Relaxed surfaces of Bi3SBr7 (P3m1)

Miller indices refer to the conventional cell with roughly a = 8.3 Å, c = 7.2 Å. A slab's termination, or an adsorbate's site, needn't be the most stable one. Unless it was free, the lattice is the bulk crystal's, which may come from another functional.

A (0001) slab (6 Bi, 14 Br and 2 S atoms), relaxed in r2SCAN+D4 with the first 8 atoms held:
22
Lattice="8.2073 0 0 -4.1037 7.1078 0 0 0 24.2679" pbc="T T F"
S 0 0 10.481
Br 4.104 0.026 10.623
Br 2.074 3.541 10.623
Br 6.133 3.541 10.623
Br 0 4.739 13.645
Br 2.032 1.173 13.738
Br 6.175 1.173 13.738
Br 4.104 4.761 13.738
Br 0 4.739 7.192
Br 2.029 1.171 7.326
Br 6.178 1.171 7.326
Br 4.104 4.765 7.326
Bi 0 2.282 9.034
Bi -2.127 5.967 9.034
Bi 2.127 5.967 9.034
Bi 0 2.286 15.452
Bi -2.124 5.965 15.452
Bi 2.124 5.965 15.452
S 0 0 16.896
Br 4.104 0.001 17.056
Br 2.053 3.553 17.056
Br 6.154 3.553 17.056

A (01-12) slab (12 Bi, 28 Br and 4 S atoms), relaxed in r2SCAN+D4 with the first 22 atoms held:
44
Lattice="8.2073 0 0 0 15.596 0 0 0 28.7545" pbc="T T F"
Br 2.072 9.987 11.695
Br 6.136 9.987 11.695
Bi 2.127 12.801 12.304
Bi 6.081 12.801 12.304
Br 2.074 0.069 12.753
Br 6.133 0.069 12.753
Br 4.104 6.699 13.077
Br 0 6.716 13.171
Bi 4.104 9.68 13.712
S 4.104 12.356 14.092
Br 0 12.391 14.231
Br 2.032 3.509 14.619
Br 6.175 3.509 14.619
Bi 1.977 6.322 15.227
Bi 6.23 6.322 15.227
Br 2.03 9.186 15.677
Br 6.178 9.186 15.677
Br 0 0.221 16.001
Br 4.104 0.238 16.095
Bi 0 3.201 16.636
S 0 5.877 17.015
Br 4.104 5.912 17.155
Br 8.195 4.114 7.309
Br 3.941 4.233 7.353
Br 2.096 1.14 8.738
Br 6.176 0.784 8.766
Bi 1.95 3.753 9.331
Bi 6.144 3.874 9.362
Br 6.397 6.444 9.968
Br -0.001 13.05 10.169
Br 4.108 13.194 10.26
Bi 8.087 0.621 10.728
S 8.108 3.178 11.16
Br 4.033 3.35 11.312
Br 6.211 12.66 17.498
Br 2.072 12.468 17.584
Bi 6.104 15.362 18.1
Bi 2.097 15.474 18.107
Br 6.2 2.691 18.629
Br 2.132 2.591 18.671
Bi 3.893 12.292 19.556
S 4.077 14.844 19.905
Br 0.013 15.029 20.062
Br 2.208 12.005 21.552

A (10-12) slab (12 Bi, 28 Br and 4 S atoms), relaxed in r2SCAN+D4 with the first 21 atoms held:
44
Lattice="8.2073 0 0 0 15.596 0 0 0 28.1885" pbc="T T F"
Br 4.104 2.38 11.526
Br 0 2.439 11.601
Br 2.074 9.163 12.187
Br 6.133 9.163 12.187
Bi 1.977 4.242 12.666
Bi 6.23 4.242 12.666
Br 2.072 14.765 13.077
Br 6.136 14.765 13.077
S 0 5.877 13.515
Br 4.104 5.959 13.634
Bi 4.104 0.884 14.181
Br 0 11.498 14.45
Br 4.104 11.557 14.525
Br 2.03 2.684 15.111
Br 6.178 2.684 15.111
Bi 2.127 13.359 15.59
Bi 6.081 13.359 15.59
Br 2.032 8.286 16.001
Br 6.175 8.286 16.001
S 4.104 14.995 16.439
Br 0 15.076 16.557
Br 6.044 12.286 7.232
Br 2.028 12.151 7.301
Bi 4.327 13.898 8.53
Br 0.005 8.906 8.555
Br 4.162 8.943 8.671
Br 6.21 15.506 9.393
Bi 2.133 10.744 9.704
Bi 6.136 10.645 9.845
Br 2.052 5.665 10.119
Br 6.21 5.654 10.141
S 4.159 12.386 10.621
Br 0.034 12.413 10.743
Bi 0.077 7.314 11.27
Bi 0.188 9.976 17.173
Br 8.185 5.064 17.429
Br 4.197 5.047 17.525
Br 6.174 11.88 18
Br 2.151 11.852 18.057
Bi 6.183 6.912 18.349
Bi 1.989 6.728 18.744
S 0.031 8.548 19.337
Br 4.159 8.532 19.561
Br 1.681 5.546 21.074
